Relaxed structures from a DFT study of an interstitial N2 molecule in amorphous In-Ga-Zn oxide (In:Ga:Zn = 1:2:1)

They can include metastable forms and reference structures, such as a clean host or a free molecule. Learned potentials proposed many of the starting structures, and made any amorphous part.

A periodic cell (Ga36In18N2O99Zn18), relaxed in r2SCAN:
173
Lattice="13.0226 0 0 0 13.0226 0 0 0 13.0226" pbc="T T T"
O 11.02 12.949 0.147
Zn 7.057 1.582 0.288
O 0.896 12.159 0.28
O 2.089 6.553 0.476
O 6.502 9.209 0.457
Ga 5.989 7.437 0.58
Zn 9.017 6.889 0.716
O 4.063 11.142 0.777
O 10.888 2.894 0.895
O 6.018 0.014 1.039
O 7.316 3.588 0.955
Ga 10.894 9.166 1.034
Zn 2.214 11.016 1.162
O 1.438 9.304 1.41
O 8.625 1.233 1.535
O 9.896 5.389 1.647
O 11.935 7.682 1.578
In 12.344 12.203 1.648
O 4.536 2.448 1.697
O 9.275 8.553 1.738
In 5.934 10.851 1.783
In 9.12 3.232 2.105
In 5.523 4.447 2.063
O 11.651 10.383 2.144
In 1.597 5.588 2.217
O 5.699 6.621 2.207
O 8.07 11.379 2.187
Zn 12.42 2.918 2.334
Ga 11.461 6.101 2.365
O 12.75 4.814 2.465
Zn 5.048 0.675 2.655
O 1.348 2.325 2.656
O 3.3 4.614 2.7
Zn 0.223 8.63 2.747
Ga 8.217 0.078 2.865
Ga 3.114 2.799 2.918
Ga 8.464 9.698 2.935
O 12.251 0.877 2.978
O 1.033 11.931 3.11
O 6.704 9.266 3.183
O 5.129 11.764 3.548
Ga 1.117 0.755 3.624
O 10.699 3.071 3.616
O 1.129 7.042 3.574
Ga 5.645 7.858 3.63
O 4.041 8.755 3.742
O 6.773 0.821 3.807
O 3.457 1.187 3.805
O 8.091 3.962 3.836
O 5.301 3.741 4.022
O 9.623 0.09 4.109
O 11.105 6.451 4.213
Ga 10.961 1.355 4.27
Zn 3.743 10.649 4.328
O 9.479 9.775 4.455
Ga 0.325 10.848 4.519
O 12.557 9.148 4.57
Zn 10.751 8.391 4.684
In 9.712 4.862 4.77
In 2.596 7.808 4.875
In 6.835 2.686 4.999
O 5.931 6.733 5.035
O 1.972 10.177 5.095
Ga 5.967 12.476 5.118
Ga 4.96 5.15 5.175
Zn 12.905 6.039 5.232
O 1.253 0.784 5.458
O 0.637 4.246 5.51
O 3.281 5.723 5.542
In 9.742 11.562 5.487
O 12.088 11.729 5.535
O 7.495 11.681 5.778
In 3.349 0.914 5.909
O 11.628 1.36 5.959
O 4.065 11.901 5.97
O 8.934 6.364 6.092
O 5.642 1.045 6.178
O 1.077 7.262 6.213
Zn 12.268 3.185 6.308
O 10.4 3.791 6.334
Ga 2.246 4.378 6.343
O 3.388 2.944 6.55
O 6.066 4.453 6.529
Ga 12.853 0.062 6.633
O 8.076 2.104 6.562
Zn 7.099 6.194 6.576
Zn 12.835 8.698 6.625
O 3.602 8.627 6.661
O 10.848 8.63 6.899
O 11.846 6.084 7.106
In 2.632 10.627 7.118
Ga 10.231 6.831 7.31
Ga 9.454 2.899 7.549
Zn 7.15 10.957 7.546
Ga 6.957 1.05 7.612
O 10.131 11.561 7.553
O 1.288 12.266 7.55
Zn 4.929 3.409 7.724
Ga 4.995 8.48 7.848
In 2.163 7.334 7.981
O 6.443 7.363 8.033
O 1.058 9.34 7.979
O 2.071 5.132 8.073
O 8.349 9.512 8.067
O 12.402 3.308 8.218
Ga 10.149 9.822 8.175
O 5.431 10.241 8.182
N 3.454 0.834 8.407
O 12.175 0.329 8.489
O 7.311 12.585 8.566
O 9.418 1.463 8.733
O 6.129 2.184 8.77
In 12.86 5.244 8.769
Ga 10.391 12.95 8.814
O 9.228 6.884 8.947
O 9.149 4.044 8.979
Ga 7.798 8.071 9.02
O 3.83 7.848 9.116
O 2.855 11.065 9.246
Ga 1.194 12.087 9.377
N 3.517 1.085 9.469
O 0.734 7.011 9.488
O 4.176 3.69 9.551
In 12.765 2.04 9.74
Ga 2.63 4.606 9.817
O 10.848 9.352 9.811
Ga 4.582 10.822 9.751
Ga 9.656 5.421 10.067
In 0.746 8.983 10.107
O 11.428 5.791 10.204
O 1.014 3.825 10.316
Ga 5.569 2.83 10.391
O 0.247 10.941 10.424
O 10.129 12.172 10.448
Zn 7.062 12.75 10.437
O 1.116 0.582 10.469
In 8.933 2.614 10.552
O 5.148 12.311 10.629
O 7.979 8.632 10.797
O 5.177 9.415 10.828
O 7.024 3.795 10.868
O 3.122 6.01 10.859
Ga 3.876 7.914 10.95
O 11.023 2.194 10.988
Zn 11.522 11.005 10.988
Ga 9.79 8.81 11.228
O 2.396 8.877 11.484
O 8.092 1.001 11.644
O 9.23 4.591 11.7
Ga 12.011 6.7 11.717
Ga 6.74 9.703 11.735
O 7.485 11.354 11.819
O 5.315 1.9 11.972
O 12.896 8.265 11.976
O 10.257 7.331 12.191
Ga 1.31 0.616 12.329
Zn 0.748 3.91 12.268
In 9.23 12.269 12.392
Ga 7.083 4.672 12.452
O 4.548 7.258 12.543
O 10.342 10.135 12.474
In 4.598 12.745 12.547
Ga 3.51 5.626 12.613
Ga 11.408 1.655 12.687
O 0.198 2.024 12.735
O 12.469 5.255 12.729
O 3.003 1.018 12.824
O 2.607 3.939 12.818
Zn 10.707 4.551 12.917
O 7.37 6.435 12.89
Ga 3.924 2.68 12.972
O 5.108 4.609 12.983
Ga 1.497 8.227 12.972

A periodic cell (Ga36In18N2O99Zn18), relaxed in HSE06:
173
Lattice="13.0226 0 0 0 13.0226 0 0 0 13.0226" pbc="T T T"
O 10.997 12.958 0.157
Zn 7.078 1.583 0.299
O 0.889 12.167 0.283
O 2.115 6.548 0.49
O 6.475 9.221 0.451
Ga 5.986 7.443 0.578
Zn 9.026 6.888 0.724
O 4.07 11.163 0.787
O 10.881 2.893 0.898
O 6.02 0.02 1.036
O 7.313 3.602 0.973
Ga 10.879 9.173 1.038
Zn 2.213 10.998 1.116
O 1.435 9.295 1.384
O 8.616 1.266 1.578
O 11.913 7.689 1.589
In 12.335 12.197 1.635
O 4.514 2.447 1.682
O 9.909 5.39 1.651
O 9.259 8.57 1.731
In 5.93 10.858 1.795
In 9.122 3.248 2.119
In 5.49 4.449 2.053
O 11.64 10.391 2.129
In 1.618 5.607 2.234
O 5.666 6.627 2.199
O 8.043 11.386 2.228
Zn 12.414 2.933 2.342
O 12.776 4.83 2.44
Ga 11.471 6.098 2.373
Zn 5.065 0.686 2.662
O 1.329 2.284 2.673
O 3.28 4.58 2.707
Zn 0.225 8.628 2.734
Ga 8.219 0.086 2.879
Ga 3.088 2.769 2.899
Ga 8.451 9.701 2.942
O 12.222 0.857 2.967
O 0.997 11.924 3.118
O 6.695 9.256 3.167
Ga 1.051 0.732 3.638
O 10.717 3.074 3.615
O 1.155 7.062 3.568
Ga 5.635 7.856 3.624
O 5.138 11.763 3.56
O 6.778 0.829 3.822
O 3.506 1.212 3.816
O 4.039 8.755 3.765
O 8.135 3.948 3.867
O 5.35 3.777 4.01
O 9.614 0.097 4.135
O 11.108 6.439 4.217
Ga 10.954 1.357 4.265
Zn 3.752 10.649 4.356
O 9.475 9.777 4.455
Ga 0.318 10.848 4.529
O 12.559 9.149 4.564
Zn 10.757 8.398 4.69
In 9.73 4.861 4.795
In 2.596 7.816 4.886
In 6.842 2.695 4.995
O 5.937 6.74 5.026
O 1.963 10.181 5.107
Ga 5.978 12.484 5.115
Ga 4.971 5.16 5.172
Zn 12.903 6.032 5.26
O 1.27 0.747 5.456
O 0.641 4.246 5.524
O 3.288 5.72 5.528
In 9.727 11.558 5.484
O 12.081 11.718 5.548
O 7.49 11.674 5.779
In 3.356 0.92 5.888
O 11.669 1.36 5.926
O 4.049 11.909 5.978
O 8.943 6.355 6.103
O 5.639 1.037 6.176
O 1.082 7.266 6.213
Zn 12.267 3.181 6.328
O 10.39 3.76 6.34
Ga 2.256 4.38 6.339
O 3.383 2.938 6.549
O 6.058 4.464 6.53
Ga 12.853 0.051 6.633
O 8.044 2.118 6.577
Zn 7.098 6.208 6.572
Zn 12.847 8.707 6.631
O 3.601 8.633 6.668
O 10.854 8.627 6.907
O 11.837 6.074 7.114
In 2.623 10.636 7.119
Ga 10.232 6.836 7.319
O 10.117 11.559 7.542
Ga 6.928 1.057 7.616
Ga 9.422 2.903 7.558
Zn 7.151 10.964 7.555
O 1.265 12.245 7.564
Zn 4.921 3.421 7.727
Ga 4.993 8.489 7.854
In 2.174 7.331 7.971
O 6.444 7.379 8.031
O 1.078 9.331 7.987
O 2.085 5.138 8.065
O 8.346 9.509 8.072
O 12.428 3.318 8.23
Ga 10.139 9.823 8.168
O 5.433 10.242 8.19
N 3.429 0.849 8.415
O 12.159 0.355 8.465
O 7.298 12.599 8.568
O 9.415 1.469 8.739
O 6.109 2.186 8.777
In 12.866 5.248 8.767
Ga 10.39 12.958 8.791
O 9.222 6.878 8.947
O 9.14 4.04 8.99
Ga 7.799 8.069 9.022
O 3.835 7.836 9.112
O 2.868 11.079 9.238
Ga 1.206 12.073 9.386
N 3.49 1.102 9.47
O 0.743 7.01 9.459
O 4.186 3.715 9.558
In 12.757 2.035 9.734
Ga 2.63 4.612 9.81
O 10.819 9.347 9.804
Ga 4.587 10.826 9.753
Ga 9.663 5.417 10.065
In 0.781 8.964 10.105
O 11.429 5.809 10.183
O 1.025 3.817 10.304
Ga 5.575 2.852 10.394
O 0.262 10.911 10.411
O 10.171 12.17 10.422
Zn 7.05 12.758 10.441
O 1.086 0.568 10.469
In 8.947 2.619 10.563
O 5.147 12.299 10.657
O 7.972 8.624 10.799
O 5.182 9.416 10.82
O 7.035 3.792 10.892
O 3.11 6.014 10.857
Ga 3.887 7.91 10.941
O 11.029 2.183 10.992
Zn 11.531 10.96 10.958
Ga 9.78 8.802 11.227
O 2.409 8.866 11.483
O 8.111 1.002 11.646
O 9.25 4.587 11.69
Ga 12.004 6.694 11.708
Ga 6.74 9.707 11.732
O 7.521 11.342 11.792
O 5.309 1.911 11.963
O 12.92 8.235 11.955
O 10.259 7.33 12.188
Ga 1.302 0.616 12.324
Zn 0.755 3.905 12.251
In 9.26 12.265 12.325
Ga 7.068 4.675 12.471
O 4.568 7.243 12.517
O 10.35 10.123 12.461
Ga 3.515 5.623 12.6
In 4.601 12.754 12.56
Ga 11.408 1.657 12.695
O 0.195 2.02 12.735
O 12.469 5.248 12.702
O 3 1.009 12.795
O 2.618 3.936 12.797
Zn 10.711 4.549 12.926
O 7.371 6.433 12.912
Ga 3.916 2.669 12.959
O 5.109 4.617 12.987
Ga 1.505 8.204 12.962
